Relaxed surfaces of K2Ti6O13 (C2/m)

Miller indices refer to the conventional cell with roughly a = 15.6 Å, b = 3.8 Å, c = 9.1 Å, beta = 99.7°. A slab's termination, or an adsorbate's site, needn't be the most stable one. Unless it was free, the lattice is the bulk crystal's, which may come from another functional.

A (100) slab (8 K, 52 O and 24 Ti atoms), relaxed in r2SCAN:
84
Lattice="7.5731 0 0 0 9.1383 0 0 0 30.9572" pbc="T T F"
O 0 0.307 7.973
K 1.775 2.276 8.547
K 5.798 2.276 8.547
O 0 6.697 8.981
O 3.787 6.818 9.026
Ti 0 8.595 9.428
O 3.787 3.846 9.717
O 0 3.833 9.815
Ti 3.787 8.423 9.921
O 3.787 1.26 10.094
O 1.891 8.502 10.104
O 5.682 8.502 10.104
Ti 3.787 5.52 10.343
Ti 0 5.597 10.345
O 0 1.185 10.479
O 1.912 5.735 10.895
O 5.661 5.735 10.895
Ti 3.787 2.613 11.285
Ti 0 2.659 11.361
O 0 7.418 11.582
O 3.787 7.599 11.578
O 1.914 2.842 11.749
O 5.66 2.842 11.749
Ti 1.803 7.761 11.97
Ti 5.771 7.761 11.97
O 3.787 4.629 12.225
O 0 4.659 12.348
Ti 1.898 4.829 12.8
Ti 5.675 4.829 12.8
O 1.813 0.052 12.992
O 5.76 0.052 12.992
O 3.787 1.872 13.169
O 0 2.008 13.338
O 1.934 6.519 13.437
O 5.639 6.519 13.437
Ti 1.898 1.869 13.706
Ti 5.675 1.869 13.706
O 1.967 3.736 14.236
O 5.606 3.736 14.236
K 3.787 8.073 14.773
K 0 8.038 14.889
O 1.954 1.331 15.479
O 5.619 1.331 15.479
K 0 3.762 16.068
K 3.787 3.727 16.184
O 1.967 8.064 16.721
O 5.606 8.064 16.721
Ti 1.898 0.793 17.251
Ti 5.675 0.793 17.251
O 1.934 5.281 17.52
O 5.639 5.281 17.52
O 0 0.654 17.62
O 3.787 0.789 17.788
O 1.813 2.61 17.965
O 5.76 2.61 17.965
Ti 1.898 6.971 18.157
Ti 5.675 6.971 18.157
O 0 7.141 18.61
O 3.787 7.171 18.732
Ti 1.803 4.039 18.988
Ti 5.771 4.039 18.988
O 1.914 8.958 19.208
O 5.66 8.958 19.208
O 3.787 4.201 19.379
O 0 4.382 19.376
Ti 0 0.003 19.596
Ti 3.787 0.049 19.672
O 1.912 6.065 20.062
O 5.661 6.065 20.062
O 0 1.476 20.478
Ti 0 6.203 20.612
Ti 3.787 6.28 20.614
O 3.787 1.402 20.863
O 1.891 3.298 20.853
O 5.682 3.298 20.853
Ti 3.787 3.377 21.036
O 0 7.967 21.142
O 3.787 7.954 21.24
Ti 0 3.205 21.529
O 3.787 4.982 21.931
O 0 5.103 21.976
K 1.775 0.386 22.41
K 5.798 0.386 22.41
O 0 2.354 22.984

A (100) slab (4 K, 26 O and 12 Ti atoms), relaxed in r2SCAN with the first 18 atoms held:
42
Lattice="3.7866 0 0 0 9.1383 0 0 0 30.4577" pbc="T T F"
O 0 8.462 12.095
O 1.893 3.94 12.207
Ti 1.893 8.384 12.515
O 1.893 1.119 13.08
K 0 5.45 13.579
O 1.893 7.807 14.279
K 0 1.027 14.979
O 1.893 5.357 15.479
Ti 1.893 7.231 16.043
O 1.893 2.537 16.351
O 0 7.153 16.464
O 1.893 9.022 16.849
Ti 1.893 4.263 16.91
O 0 4.434 17.412
Ti 1.893 1.332 17.849
O 1.893 6.245 17.961
O 0 1.562 18.295
Ti 0 6.475 18.408
O 0 4.234 7.813
O 0 1.263 8.608
Ti 0 5.853 8.662
O 1.893 5.883 8.933
O 0 7.737 9.015
Ti 0 2.942 9.146
O 1.893 3.149 9.697
Ti 0 0.028 10.021
O 0 4.963 10.342
O 1.893 0.256 10.581
Ti 1.893 5.131 10.806
O 0 2.082 11.097
Ti 1.893 2.171 11.617
O 1.893 6.58 11.779
O 1.893 3.386 18.862
Ti 0 3.545 19.375
O 0 7.923 19.377
O 1.893 0.67 19.814
O 0 5.293 19.943
Ti 0 0.538 20.236
O 0 2.511 20.847
K 1.893 7.051 21.132
O 0 9.09 21.889
K 1.893 1.763 22.459

A (010) slab (12 K, 78 O and 36 Ti atoms), relaxed in r2SCAN:
126
Lattice="9.1383 0 0 2.6617 15.3972 0 0 0 25.0264" pbc="T T F"
O 6.849 1.402 7.451
O 3.992 2.201 7.537
O 7.808 13.197 7.537
O 4.951 13.995 7.451
O 1.194 2.624 7.568
O 10.606 12.773 7.568
O 2.084 5.379 7.696
K 8.213 6.84 7.742
K 3.587 8.558 7.742
O 9.716 10.019 7.696
Ti 2.715 3.583 7.83
O 4.816 4.555 7.79
O 6.984 10.843 7.79
Ti 9.085 11.814 7.83
Ti 5.704 2.788 7.878
O 7.623 3.719 7.872
O 4.177 11.678 7.872
Ti 6.096 12.61 7.878
O 0 0 8.034
Ti 8.63 1.808 7.979
Ti 3.17 13.59 7.979
O 1.331 7.699 9.336
Ti 1.927 5.927 9.449
Ti 9.873 9.47 9.449
K 2.47 0.607 9.467
K 9.33 14.791 9.467
O 2.886 3.891 9.633
Ti 4.902 5.069 9.595
O 3.792 6.49 9.593
O 8.008 8.908 9.593
Ti 6.898 10.329 9.595
O 8.914 11.506 9.633
O 8.523 2.152 9.743
O 5.764 3.033 9.695
Ti 7.849 4.143 9.655
O 9.295 5.164 9.652
O 6.627 5.618 9.7
O 5.173 9.779 9.7
O 2.505 10.233 9.652
Ti 3.951 11.254 9.655
O 6.036 12.364 9.695
O 3.277 13.245 9.743
O 4.707 4.54 11.533
O 2.03 5.495 11.482
K 8.109 7.02 11.53
K 3.691 8.377 11.53
O 9.77 9.902 11.482
O 7.093 10.857 11.533
O 6.688 1.178 11.591
O 3.874 2.045 11.594
O 1.21 2.557 11.615
Ti 5.602 2.609 11.648
Ti 2.668 3.537 11.583
O 7.572 3.658 11.597
O 4.228 11.739 11.597
Ti 9.132 11.86 11.583
Ti 6.198 12.788 11.648
O 10.59 12.841 11.615
O 7.925 13.353 11.594
O 5.111 14.22 11.591
Ti 8.565 1.756 11.748
Ti 3.235 13.641 11.748
O 0 0 11.798
O 1.331 7.699 13.228
Ti 1.904 5.942 13.278
Ti 9.896 9.455 13.278
O 2.897 4.04 13.429
Ti 7.801 4.161 13.443
Ti 4.867 5.09 13.379
O 9.259 5.142 13.412
O 6.595 5.654 13.433
O 3.781 6.521 13.435
O 8.019 8.876 13.435
O 5.205 9.743 13.433
O 2.541 10.255 13.412
Ti 6.933 10.307 13.379
Ti 3.999 11.236 13.443
O 8.902 11.357 13.429
K 2.36 0.678 13.497
O 8.439 2.203 13.545
O 5.762 3.158 13.493
O 6.038 12.239 13.493
O 3.361 13.194 13.545
K 9.44 14.719 13.497
O 3.842 2.08 15.326
O 4.705 4.666 15.331
O 1.946 5.547 15.284
O 9.854 9.851 15.284
O 7.095 10.732 15.331
O 7.958 13.317 15.326
O 6.677 1.209 15.434
O 1.174 2.534 15.374
Ti 5.567 2.63 15.432
Ti 2.62 3.555 15.371
O 7.583 3.807 15.393
O 4.217 11.59 15.393
Ti 9.18 11.842 15.371
Ti 6.233 12.767 15.432
O 10.626 12.863 15.374
O 5.123 14.188 15.434
Ti 8.542 1.772 15.578
K 7.999 7.092 15.559
K 3.801 8.305 15.559
Ti 3.258 13.626 15.578
O 0 0 15.69
Ti 1.839 5.891 17.048
O 1.331 7.699 16.993
Ti 9.96 9.506 17.048
Ti 4.766 4.911 17.148
Ti 7.034 10.486 17.148
O 5.653 3.144 17.236
O 2.846 3.98 17.155
Ti 7.754 4.115 17.197
Ti 4.045 11.282 17.197
O 8.954 11.417 17.155
O 6.147 12.253 17.236
K 2.256 0.859 17.284
O 8.385 2.32 17.33
O 3.415 13.077 17.33
K 9.544 14.538 17.284
O 9.275 5.074 17.458
O 6.477 5.498 17.489
O 5.323 9.899 17.489
O 2.525 10.323 17.458
O 3.62 6.296 17.575
O 8.18 9.101 17.575

A (110) slab (6 K, 39 O and 18 Ti atoms), relaxed in r2SCAN:
63
Lattice="8.0389 0 0 -1.5128 9.0122 0 0 0 26.2567" pbc="T T F"
K 0.122 6.913 7.82
O 2.487 1.138 8.144
O 2.872 3.957 8.391
O 5.299 0.71 8.559
Ti 4.04 2.056 8.645
O 5.315 3.541 8.646
O 5.62 6.486 8.597
O 3.177 6.902 8.642
Ti 4.402 5.093 8.861
Ti 4.703 8.151 9.084
O 6.482 8.941 9.334
Ti 1.496 0.831 9.688
O 0.766 2.601 9.774
Ti 1.942 3.912 10.038
O 1.108 5.535 10.008
O 1.091 8.232 10.068
Ti 2.296 6.987 10.302
O 3.422 2.152 10.356
O 3.772 5.09 10.592
O 4.153 7.968 10.78
K 6.494 2.178 10.97
K -1 6.762 11.385
O 1.54 0.93 11.762
O 2.049 3.754 12.029
Ti 3.3 1.89 12.305
O 2.415 6.747 12.273
O 4.482 0.616 12.539
Ti 3.723 4.926 12.585
O 4.534 3.312 12.73
O 4.909 6.241 12.918
Ti 4.022 7.992 12.851
O 5.634 8.862 13.128
O -0.166 2.471 13.339
Ti 0.72 0.721 13.406
O 0.208 5.4 13.526
Ti 1.02 3.787 13.672
O 0.261 8.097 13.718
O 2.327 1.966 13.984
Ti 1.443 6.823 13.951
O 2.694 4.959 14.228
O 3.202 7.783 14.495
K 5.743 1.951 14.871
K 6.287 6.534 15.287
O 0.59 0.745 15.477
O 0.97 3.623 15.665
O 1.32 6.561 15.901
Ti 2.446 1.726 15.954
O 3.652 0.48 16.189
O 3.635 3.178 16.249
Ti 2.8 4.8 16.219
O 3.976 6.112 16.483
Ti 3.246 7.881 16.568
O 4.787 8.784 16.922
Ti 0.04 0.562 17.173
Ti 0.341 3.62 17.396
O 1.566 1.811 17.615
O -0.572 5.172 17.611
Ti 0.703 6.656 17.611
O 7.162 2.227 17.66
O -0.556 8.003 17.698
O 1.87 4.756 17.866
O 2.256 7.575 18.113
K 4.62 1.8 18.436

A (20-1) slab (4 K, 26 O and 12 Ti atoms), relaxed in r2SCAN:
42
Lattice="3.7866 0 0 1.8933 10.9647 0 0 0 30.501" pbc="T T F"
K 3.787 5.36 7.919
O 1.893 3.547 8.302
O 1.893 5.744 9.779
Ti 1.893 3.751 9.97
O 3.787 3.614 10.506
O 1.893 1.88 10.867
O 1.893 8.37 11.132
Ti 3.787 1.76 11.424
Ti 1.893 6.588 11.371
O 3.787 6.337 11.862
O 3.787 0.061 12.087
O 1.893 4.619 12.221
Ti 3.787 4.51 12.693
Ti 1.893 9.301 12.745
O 3.787 2.617 12.989
O 3.787 8.996 13.107
O 1.893 7.286 13.54
Ti 3.787 7.246 14.07
K 1.893 1.048 14.248
O 3.787 5.267 14.286
O 1.893 9.949 14.727
O 3.787 7.523 15.774
O 3.787 1.24 16.215
K 1.893 5.459 16.253
Ti 1.893 10.225 16.431
O 3.787 10.185 16.961
O 1.893 8.476 17.394
O 3.787 3.89 17.512
Ti 3.787 1.997 17.807
Ti 3.787 8.171 17.756
O 1.893 1.888 18.28
O 3.787 6.446 18.414
O 3.787 0.17 18.639
Ti 3.787 4.747 19.077
Ti 3.787 10.884 19.13
O 3.787 9.102 19.369
O 1.893 4.626 19.634
O 3.787 2.893 19.995
Ti 1.893 2.756 20.531
O 1.893 0.763 20.722
O 1.893 2.96 22.199
K 3.787 1.147 22.582
